Relaxed structures: P-3m1 HfS2(0001) on P63/mmc MoTe2(0001)

7 cells of HfS2(0001) on 7 of MoTe2(0001), with [4-510] along [5-4-10]; the film is strained by −2.3% and −2.3% in the plane and +2.1% along its normal. The learned potential PET-MAD placed the film on the substrate, for up to three pairs of terminations. DFT then relaxed up to 6 Å on each side of the interface, with the rest of the substrate held and the rest of the film rigid, and the same atoms of each slab alone.

The interface (28 Hf, 28 Mo, 56 S and 56 Te atoms), relaxed in r2SCAN+rVV10:
168
Lattice="-1.7729 9.2123 0 -7.0916 -6.1415 0 0 0 64" pbc="T T F"
Te -7.097 -2.047 7.478
Te -3.551 -2.047 7.478
Te -5.324 1.024 7.478
Te -1.778 1.024 7.478
Te -7.097 4.094 7.478
Te -3.551 4.094 7.478
Te -1.778 7.165 7.478
Mo -7.099 -4.094 9.267
Mo -5.326 -1.023 9.267
Mo -1.78 -1.023 9.267
Mo -7.099 2.048 9.267
Mo -3.553 2.048 9.267
Mo -5.326 5.119 9.267
Mo -1.78 5.119 9.267
Te -7.098 -2.047 11.061
Te -3.552 -2.047 11.061
Te -5.325 1.023 11.061
Te -1.779 1.023 11.061
Te -7.098 4.094 11.061
Te -3.552 4.094 11.061
Te -1.779 7.165 11.061
Te -7.092 -4.094 14.539
Te -5.319 -1.024 14.539
Te -1.773 -1.024 14.539
Te -7.092 2.047 14.539
Te -3.546 2.047 14.539
Te -5.319 5.118 14.539
Te -1.773 5.118 14.539
Mo -7.092 -2.047 16.334
Mo -3.546 -2.047 16.334
Mo -5.319 1.024 16.334
Mo -1.773 1.024 16.334
Mo -7.092 4.094 16.334
Mo -3.546 4.094 16.334
Mo -1.773 7.165 16.334
Te -7.092 -4.094 18.13
Te -5.319 -1.024 18.13
Te -1.773 -1.024 18.13
Te -7.092 2.047 18.13
Te -3.546 2.047 18.13
Te -5.319 5.118 18.13
Te -1.773 5.118 18.13
Te -7.092 -2.047 21.659
Te -3.546 -2.047 21.659
Te -5.319 1.024 21.659
Te -1.773 1.024 21.659
Te -7.092 4.094 21.659
Te -3.546 4.094 21.659
Te -1.773 7.165 21.659
Mo -7.092 -4.094 23.454
Mo -5.319 -1.024 23.454
Mo -1.773 -1.024 23.454
Mo -7.092 2.047 23.454
Mo -3.546 2.047 23.454
Mo -5.319 5.118 23.454
Mo -1.773 5.118 23.454
Te -7.092 -2.047 25.25
Te -3.546 -2.047 25.25
Te -5.319 1.024 25.25
Te -1.773 1.024 25.25
Te -7.092 4.094 25.25
Te -3.546 4.094 25.25
Te -1.773 7.165 25.25
Te -7.084 -4.109 28.69
Te -5.32 -1.034 28.693
Te -1.765 -1.043 28.695
Te -7.085 2.034 28.688
Te -3.535 2.039 28.694
Te -5.315 5.104 28.689
Te -1.766 5.103 28.692
Mo -7.093 -2.067 30.487
Mo -3.55 -2.066 30.48
Mo -5.313 1.018 30.481
Mo -1.76 1.007 30.482
Mo -7.086 4.077 30.483
Mo -3.542 4.09 30.486
Mo -1.758 7.145 30.486
Te -7.081 -4.117 32.282
Te -5.32 -1.027 32.266
Te -1.77 -1.048 32.262
Te -7.079 2.037 32.281
Te -3.529 2.039 32.266
Te -5.323 5.106 32.281
Te -1.768 5.103 32.286
S -7.624 0.449 35.75
S -1.048 3.083 35.749
S -7.12 3.958 35.738
S -3.824 5.279 35.749
S -4.833 -1.747 35.761
S -1.548 -0.419 35.768
S -4.341 1.76 35.762
Hf -6.106 -3.354 37.222
Hf -2.812 -2.036 37.237
Hf -5.601 0.156 37.238
Hf -2.308 1.476 37.239
Hf -8.384 2.352 37.23
Hf -5.094 3.668 37.224
Hf -1.8 4.984 37.233
S -6.867 -1.456 38.703
S -3.574 -0.135 38.71
S -0.274 1.185 38.704
S -6.361 2.062 38.704
S -3.07 3.379 38.704
S -5.854 5.562 38.702
S -2.555 6.884 38.705
S -4.838 -1.742 41.691
S -1.545 -0.426 41.691
S -7.624 0.451 41.691
S -4.331 1.767 41.691
S -1.038 3.083 41.691
S -7.117 3.961 41.691
S -3.825 5.277 41.691
Hf -6.103 -3.349 43.167
Hf -2.81 -2.033 43.167
Hf -5.596 0.161 43.167
Hf -2.304 1.477 43.167
Hf -8.382 2.354 43.167
Hf -5.09 3.67 43.167
Hf -1.797 4.986 43.167
S -6.864 -1.449 44.643
S -3.572 -0.133 44.643
S -0.279 1.184 44.643
S -6.358 2.061 44.643
S -3.065 3.377 44.643
S -5.851 5.57 44.643
S -2.559 6.886 44.643
S -4.838 -1.742 47.699
S -1.545 -0.426 47.699
S -7.624 0.451 47.699
S -4.331 1.767 47.699
S -1.038 3.083 47.699
S -7.117 3.961 47.699
S -3.825 5.277 47.699
Hf -6.103 -3.349 49.175
Hf -2.81 -2.033 49.175
Hf -5.596 0.161 49.175
Hf -2.304 1.477 49.175
Hf -8.382 2.354 49.175
Hf -5.09 3.67 49.175
Hf -1.797 4.986 49.175
S -6.864 -1.449 50.651
S -3.572 -0.133 50.651
S -0.279 1.184 50.651
S -6.358 2.061 50.651
S -3.065 3.377 50.651
S -5.851 5.57 50.651
S -2.559 6.886 50.651
S -4.835 -1.746 53.663
S -1.542 -0.43 53.663
S -7.621 0.447 53.663
S -4.328 1.763 53.663
S -1.036 3.08 53.663
S -7.114 3.957 53.663
S -3.822 5.273 53.663
Hf -6.095 -3.357 55.135
Hf -2.802 -2.041 55.135
Hf -5.588 0.153 55.135
Hf -2.296 1.469 55.135
Hf -8.374 2.346 55.135
Hf -5.082 3.662 55.135
Hf -1.789 4.978 55.135
S -6.86 -1.452 56.611
S -3.567 -0.135 56.611
S -0.275 1.181 56.611
S -6.353 2.058 56.611
S -3.061 3.374 56.611
S -5.847 5.567 56.611
S -2.554 6.883 56.611

The strained slab of P-3m1 HfS2(0001) alone (28 Hf and 56 S atoms), relaxed in r2SCAN+rVV10:
84
Lattice="-1.7729 9.2123 0 -7.0916 -6.1415 0 0 0 34.56" pbc="T T F"
S -4.841 -1.754 6.845
S -1.546 -0.437 6.843
S -7.625 0.44 6.843
S -4.332 1.755 6.844
S -1.04 3.071 6.845
S -7.119 3.951 6.846
S -3.827 5.264 6.843
Hf -6.102 -3.367 8.326
Hf -2.81 -2.05 8.316
Hf -5.595 0.143 8.322
Hf -2.303 1.46 8.322
Hf -8.382 2.336 8.32
Hf -5.09 3.652 8.323
Hf -1.797 4.969 8.318
S -6.868 -1.459 9.794
S -3.574 -0.144 9.792
S -0.281 1.171 9.795
S -6.361 2.049 9.794
S -3.066 3.366 9.794
S -5.851 5.561 9.794
S -2.561 6.876 9.791
S -4.84 -1.746 12.796
S -1.547 -0.43 12.796
S -7.626 0.448 12.796
S -4.333 1.764 12.796
S -1.04 3.08 12.796
S -7.119 3.957 12.796
S -3.827 5.273 12.796
Hf -6.105 -3.352 14.272
Hf -2.812 -2.036 14.272
Hf -5.598 0.157 14.272
Hf -2.306 1.473 14.272
Hf -8.384 2.351 14.272
Hf -5.092 3.667 14.272
Hf -1.799 4.983 14.272
S -6.866 -1.452 15.749
S -3.574 -0.136 15.749
S -0.281 1.18 15.749
S -6.36 2.057 15.749
S -3.067 3.374 15.749
S -5.853 5.567 15.749
S -2.561 6.883 15.749
S -4.84 -1.746 18.804
S -1.547 -0.43 18.804
S -7.626 0.448 18.804
S -4.333 1.764 18.804
S -1.04 3.08 18.804
S -7.119 3.957 18.804
S -3.827 5.273 18.804
Hf -6.105 -3.352 20.28
Hf -2.812 -2.036 20.28
Hf -5.598 0.157 20.28
Hf -2.306 1.473 20.28
Hf -8.384 2.351 20.28
Hf -5.092 3.667 20.28
Hf -1.799 4.983 20.28
S -6.866 -1.452 21.757
S -3.574 -0.136 21.757
S -0.281 1.18 21.757
S -6.36 2.057 21.757
S -3.067 3.374 21.757
S -5.853 5.567 21.757
S -2.561 6.883 21.757
S -4.837 -1.749 24.768
S -1.544 -0.433 24.768
S -7.623 0.444 24.768
S -4.33 1.76 24.768
S -1.038 3.076 24.768
S -7.116 3.953 24.768
S -3.824 5.269 24.768
Hf -6.097 -3.36 26.241
Hf -2.804 -2.044 26.241
Hf -5.59 0.149 26.241
Hf -2.298 1.465 26.241
Hf -8.376 2.342 26.241
Hf -5.083 3.659 26.241
Hf -1.791 4.975 26.241
S -6.862 -1.455 27.717
S -3.569 -0.139 27.717
S -0.277 1.177 27.717
S -6.355 2.054 27.717
S -3.063 3.37 27.717
S -5.849 5.564 27.717
S -2.556 6.88 27.717
